Relaxed surfaces of NiGeIn2O6 (P21/c)

Miller indices refer to the conventional cell with roughly a = 5.1 Å, b = 5.3 Å, c = 9.1 Å, beta = 124.1°. A slab's termination, or an adsorbate's site, needn't be the most stable one. Unless it was free, the lattice is the bulk crystal's, which may come from another functional.

A (111) slab (8 Ge, 16 In, 8 Ni and 48 O atoms), relaxed in r2SCAN+U:
80
Lattice="7.4136 0 0 0.312 10.6257 0 0 0 24.4599" pbc="T T F"
O 0.686 1.31 7.189
O 3.928 4.545 7.233
O 3.774 9.749 7.29
O 0.387 6.139 7.435
O 5.75 7.598 7.579
In 5.644 5.484 7.912
O 5.626 2.001 8.076
In 2.236 5.458 8.164
Ge 7.449 7.764 8.222
In 2.034 10.465 8.213
In 5.471 10.591 8.157
Ge 7.452 2.491 8.307
Ni 3.756 2.862 8.291
O 7.377 9.593 8.332
Ni 3.981 8.106 8.361
O 1.726 3.384 8.478
O 1.923 7.901 8.615
O 6.695 4.092 9.139
O 3.255 1.101 9.259
O 4.173 6.303 9.303
O 4.689 9.333 9.856
O 0.236 1.782 9.968
O 7.143 7.237 9.958
O 3.945 3.708 10.191
O 1.936 5.43 10.333
O 2.092 10.013 10.555
In 1.935 2.981 10.651
Ge 3.542 0.145 10.839
In 5.814 2.908 10.803
In 1.647 7.942 10.849
Ge 3.721 5.478 10.914
Ni 7.427 5.457 10.921
Ni 7.335 0.152 10.985
O 5.334 0.822 11.055
In 5.53 7.934 11.207
O 5.504 5.541 11.514
O 3.492 7.263 11.65
O 2.835 1.568 11.94
O 0.322 3.699 11.876
O 7.197 9.117 11.966
O 0.757 6.801 12.52
O 4.12 9.878 12.493
O 3.27 4.67 12.584
O 0.099 1.106 12.81
O 5.502 2.828 12.946
In 5.475 0.435 13.253
O 5.671 7.547 13.404
Ni 3.578 2.912 13.539
Ge 7.284 2.892 13.547
Ni 3.67 8.218 13.476
In 1.944 0.427 13.612
Ge 7.463 8.224 13.621
In 5.191 5.462 13.658
In 1.657 5.389 13.809
O 1.811 8.982 13.904
O 1.655 2.939 14.128
O 7.06 4.662 14.269
O 3.861 1.132 14.502
O 3.356 6.588 14.492
O 6.628 9.663 14.604
O 6.833 2.067 15.158
O 0.336 7.269 15.202
O 4.309 4.277 15.321
O 1.669 0.466 15.845
O 1.865 4.986 15.982
Ni 7.023 0.264 16.099
O 3.941 9.402 16.126
Ge 3.556 0.605 16.238
Ni 7.248 5.508 16.169
Ge 3.553 5.879 16.154
In 1.869 8.532 16.248
In 1.354 2.913 16.297
In 5.846 8.405 16.304
O 5.378 6.369 16.384
In 5.36 2.886 16.549
O 5.255 0.772 16.881
O 3.202 2.23 17.025
O 7.076 3.826 17.228
O 7.543 9.247 17.17
O 2.906 7.061 17.271

A (11-3) slab (8 Ge, 16 In, 8 Ni and 48 O atoms), relaxed in r2SCAN+U with the first 32 atoms held:
80
Lattice="7.4136 0 0 -0.2797 10.6491 0 0 0 24.766" pbc="T T F"
O 5.041 10.619 10.369
In 5.487 2.264 10.851
In 1.947 2.425 10.935
O 5.183 5.776 11.004
O 1.639 4.553 11.106
Ge 3.411 5.165 11.055
Ni 7.118 5.165 11.055
Ge 3.271 10.489 11.055
Ni 6.978 10.489 11.055
In 4.875 7.904 11.175
In 1.335 8.066 11.26
O 1.501 10.36 11.742
O 2.939 6.796 11.914
O 3.87 1.425 12.005
O 6.751 8.546 11.964
O 6.424 3.534 12.286
O 3.957 9.377 12.48
O 6.791 0.837 12.761
O 3.63 4.366 12.802
O 0.028 6.115 12.852
O 1.466 2.552 13.024
In 1.632 4.846 13.506
In 5.506 5.008 13.59
Ni 3.403 2.422 13.711
Ge 7.11 2.422 13.711
Ni 3.263 7.747 13.711
Ge 6.97 7.747 13.711
O 1.328 8.359 13.66
O 5.198 7.135 13.761
In 1.021 10.486 13.831
In 5.174 -0.001 13.915
O 5.34 2.293 14.397
O 3.731 4.416 7.355
O -0.111 6.043 7.527
O 3.673 9.778 7.533
O 0.214 0.872 7.554
O 1.475 8.188 7.712
In 1.767 5.201 8.103
In 1.621 10.298 8.154
O 1.502 3.135 8.277
In 5.459 10.491 8.261
O 5.45 1.966 8.373
Ni 3.561 2.731 8.357
In 5.245 5.359 8.448
Ni 3.406 8.008 8.392
Ge 7.27 2.418 8.533
Ge -0.085 7.622 8.506
O 5.451 7.558 8.677
O -0.181 9.417 9.2
O 6.611 3.999 9.337
O 3.21 6.104 9.326
O 2.837 0.932 9.599
O 0.429 6.754 9.972
O 3.02 8.871 10.146
O 0.083 1.691 10.213
O 3.821 3.508 10.207
O 3.164 0.572 14.552
O -0.053 4.04 14.619
O 6.56 9.404 14.559
O 2.538 6.158 14.794
O 0.41 1.331 15.167
O 7.171 6.808 15.44
O 3.77 8.913 15.429
O 3.148 3.495 15.566
O 4.93 5.353 16.088
Ge 3.111 10.493 16.233
Ge 3.052 5.29 16.26
In 5.135 7.552 16.318
O 5.21 0.296 16.394
Ni 6.975 4.904 16.374
Ni 6.819 10.18 16.409
In 4.921 2.421 16.505
O 1.465 9.776 16.488
In 1.346 2.614 16.611
In 1.2 7.711 16.663
O 1.492 4.724 17.054
O 3.032 1.391 17.211
O 6.708 3.133 17.233
O 3.079 6.869 17.238
O 6.649 8.496 17.412

A (10-1) slab (12 Ge, 24 In, 12 Ni and 72 O atoms), relaxed in r2SCAN+U:
120
Lattice="7.6341 0 0 0 10.6916 0 0 0 29.3029" pbc="T T F"
O 7.111 1.34 7.131
O 7.111 6.686 7.131
O 4.159 0.647 7.288
O 4.159 5.993 7.288
O 1.937 2.182 7.641
O 1.937 7.528 7.641
In 2.247 0.127 7.936
In 2.247 5.473 7.936
Ge 0.213 2.551 8.122
In 5.929 5.244 8.053
Ge 0.213 7.897 8.122
In 5.929 10.59 8.053
Ni 3.896 2.455 8.223
O 0.426 4.355 8.22
Ni 3.896 7.8 8.223
O 0.426 9.701 8.22
O 5.777 3.154 8.639
O 5.777 8.5 8.639
O 3.22 4.175 9.318
O 3.22 9.52 9.318
O 3.303 1.465 9.876
O 0.34 1.988 9.874
O 3.303 6.811 9.876
O 0.34 7.334 9.874
O 5.662 0.374 10.16
O 5.662 5.72 10.16
In 5.874 2.501 10.704
In 2.082 2.931 10.74
In 5.873 7.847 10.704
In 2.082 8.277 10.74
Ge 3.827 5.312 10.765
Ge 3.827 10.657 10.765
Ni 0.047 0.142 10.861
Ni 0.047 5.488 10.861
O 1.956 5.012 11.407
O 1.956 10.357 11.407
O 4.33 3.68 11.627
O 4.329 9.026 11.627
O 7.107 3.84 11.887
O 7.107 9.186 11.887
O 4.156 0.848 12.395
O 6.992 1.246 12.378
O 4.156 6.193 12.395
O 6.992 6.592 12.378
O 1.795 2.348 12.725
O 1.795 7.693 12.725
In 5.735 5.06 13.242
In 5.735 10.406 13.242
Ge 0.01 2.707 13.35
Ge 0.01 8.053 13.35
Ni 3.892 2.653 13.377
Ni 3.892 7.999 13.377
In 2.047 0.311 13.478
In 2.047 5.657 13.478
O 5.865 3.033 14.03
O 5.865 8.379 14.03
O 0.612 4.244 14.281
O 0.612 9.589 14.281
O 3.403 4.309 14.469
O 3.403 9.655 14.469
O 0.502 1.638 14.832
O 0.502 6.983 14.832
O 3.295 1.57 15.018
O 3.295 6.916 15.018
O 5.675 0.36 15.269
O 5.675 5.706 15.27
In 1.86 2.984 15.822
In 1.86 8.33 15.822
Ge 3.896 0.034 15.95
Ni 0.015 5.326 15.922
Ge 3.896 5.38 15.95
Ni 0.015 10.672 15.922
In 5.807 2.387 16.057
In 5.807 7.733 16.057
O 2.112 5.021 16.576
O 2.112 10.366 16.575
O 7.385 3.521 16.905
O 4.549 3.919 16.922
O 7.384 8.867 16.905
O 4.549 9.265 16.921
O 4.434 1.167 17.413
O 4.434 6.513 17.413
O 7.211 1.008 17.672
O 7.211 6.353 17.673
O 1.951 2.339 17.893
O 1.951 7.685 17.893
Ni 3.86 2.814 18.439
Ni 3.86 8.16 18.439
Ge 0.08 2.639 18.535
Ge 0.08 7.984 18.535
In 1.826 0.259 18.56
In 5.667 5.174 18.594
In 1.826 5.604 18.56
In 5.668 10.519 18.594
O 5.879 3.048 19.14
O 5.879 8.393 19.14
O 0.605 4.138 19.424
O 3.567 4.66 19.425
O 0.605 9.484 19.424
O 3.567 10.006 19.425
O 0.685 1.501 19.981
O 0.685 6.847 19.981
O 5.763 0.481 20.661
O 5.763 5.827 20.661
O 3.48 1.682 21.076
Ni 0.011 5.128 21.077
O 3.48 7.028 21.078
Ni 0.011 10.474 21.077
In 5.612 2.571 21.246
Ge 3.695 5.224 21.177
In 5.612 7.917 21.247
Ge 3.695 10.57 21.177
In 1.66 2.801 21.361
In 1.661 8.147 21.362
O 1.97 4.855 21.658
O 1.971 10.201 21.658
O 7.383 3.32 22.011
O 7.383 8.666 22.011
O 4.43 4.011 22.169
O 4.43 9.358 22.169

A (101) slab (16 Ge, 32 In, 16 Ni and 96 O atoms), relaxed in r2SCAN+U:
160
Lattice="10.6916 0 0 0 12.7804 0 0 0 26.1116" pbc="T T F"
O 2.792 5.056 6.597
O 8.138 5.055 6.597
O 1.342 1.745 7.193
O 6.688 1.745 7.193
O 3.987 1.564 7.381
O 9.333 1.564 7.381
In 2.742 3.173 7.466
In 8.088 3.173 7.466
Ni 2.59 0.274 7.721
Ni 7.935 0.273 7.721
Ge 2.711 6.259 7.819
Ge 8.057 6.259 7.82
O 3.236 7.944 7.839
O 8.582 7.944 7.839
O 1.137 11.694 7.873
O 6.483 11.693 7.873
In 2.344 9.862 8.008
In 7.69 9.862 8.008
O 3.759 11.296 7.973
O 9.105 11.296 7.974
O 0.389 9.24 8.087
O 5.734 9.24 8.087
O 1.184 6.167 8.722
O 6.53 6.167 8.722
In 0.127 1.33 8.795
In 5.473 1.33 8.795
Ge 5.24 10.913 8.889
Ge 10.586 10.913 8.889
O 3.895 5.753 9.081
O 9.241 5.753 9.082
In 5.104 7.696 9.333
In 10.45 7.696 9.333
O 1.921 3.653 9.498
O 7.267 3.653 9.498
Ni 0.108 4.537 9.45
Ni 5.454 4.537 9.45
O 2.288 0.959 9.698
O 7.634 0.959 9.698
O 4.472 2.879 9.941
O 9.818 2.879 9.941
O 5.018 12.402 10.082
O 10.364 12.402 10.082
O 1.869 10.397 10.216
O 7.215 10.396 10.216
O 4.537 9.762 10.276
O 9.883 9.762 10.277
Ge 2.748 2.485 10.697
Ge 8.094 2.485 10.697
In 2.479 5.7 10.766
In 7.824 5.7 10.767
In 3.003 12.118 10.822
In 8.348 12.118 10.822
O 1.21 7.664 11.027
O 6.556 7.664 11.027
Ni 2.859 8.88 11.038
Ni 8.205 8.88 11.038
O 3.937 7.223 11.24
O 9.283 7.223 11.24
O 0.434 5.222 11.37
O 5.78 5.222 11.37
O 1.25 2.081 11.838
O 6.596 2.081 11.838
O 3.091 4.052 11.898
O 8.437 4.052 11.898
O 3.704 1.426 11.981
O 9.05 1.426 11.981
In 0.453 10.112 11.988
In 5.799 10.112 11.988
Ni 0.078 0.42 12.229
Ni 5.424 0.42 12.229
Ge 0.115 6.844 12.34
Ge 5.461 6.844 12.339
In 5.099 3.45 12.382
In 10.445 3.451 12.383
O 1.651 11.94 12.498
O 6.997 11.94 12.498
O 4.259 11.496 12.637
O 9.604 11.496 12.637
O 2.431 9.466 12.9
O 7.776 9.467 12.9
O 5.103 8.489 13.216
O 10.449 8.489 13.216
O 1.586 6.459 13.479
O 6.932 6.459 13.479
O 4.324 6.016 13.618
O 9.67 6.016 13.618
In 2.426 1.725 13.734
In 7.772 1.725 13.734
Ge 2.788 11.111 13.777
Ge 8.134 11.111 13.777
Ni 2.751 4.754 13.887
Ni 8.097 4.755 13.888
O 1.031 3.749 14.135
O 6.376 3.749 14.135
In 3.126 7.843 14.128
In 8.472 7.843 14.128
O 0.418 1.123 14.218
O 5.763 1.122 14.218
O 3.923 3.094 14.278
O 9.269 3.094 14.278
O 3.107 12.733 14.746
O 8.453 12.734 14.746
O 1.264 10.732 14.877
O 6.61 10.732 14.877
Ni 0.186 9.076 15.078
Ni 5.532 9.076 15.078
O 3.883 10.291 15.089
O 9.229 10.291 15.089
In 0.33 5.837 15.294
In 5.676 5.837 15.294
In 5.151 12.255 15.35
In 10.497 12.255 15.35
Ge 0.075 2.69 15.419
Ge 5.421 2.69 15.419
O 1.864 8.193 15.84
O 7.21 8.193 15.84
O 4.542 7.559 15.9
O 9.888 7.559 15.9
O 2.345 5.554 16.035
O 7.691 5.553 16.034
O 1.8 2.296 16.174
O 7.146 2.296 16.174
O 4.961 4.216 16.418
O 10.307 4.216 16.418
O 4.593 1.523 16.619
O 9.939 1.523 16.619
Ni 2.781 0.638 16.666
Ni 8.126 0.638 16.666
In 2.432 10.259 16.784
In 7.778 10.259 16.784
O 1.222 12.203 17.035
O 6.567 12.203 17.035
Ge 2.568 7.042 17.227
Ge 7.914 7.042 17.227
In 2.801 3.844 17.322
In 8.147 3.844 17.322
O 3.857 11.788 17.394
O 9.202 11.788 17.394
O 3.062 8.715 18.029
O 8.408 8.715 18.029
O 1.087 6.659 18.144
O 6.433 6.659 18.143
In 5.018 8.093 18.108
In 10.363 8.093 18.108
O 3.811 6.262 18.243
O 9.156 6.262 18.242
O 0.563 10.011 18.277
O 5.909 10.011 18.276
Ge 0.038 11.697 18.297
Ge 5.384 11.697 18.297
Ni 5.264 4.902 18.395
Ni 10.61 4.902 18.395
In 0.068 2.002 18.651
In 5.414 2.002 18.651
O 1.316 3.61 18.735
O 6.662 3.61 18.734
O 4.016 3.433 18.925
O 9.362 3.432 18.925
O 0.118 0.119 19.519
O 5.464 0.119 19.519
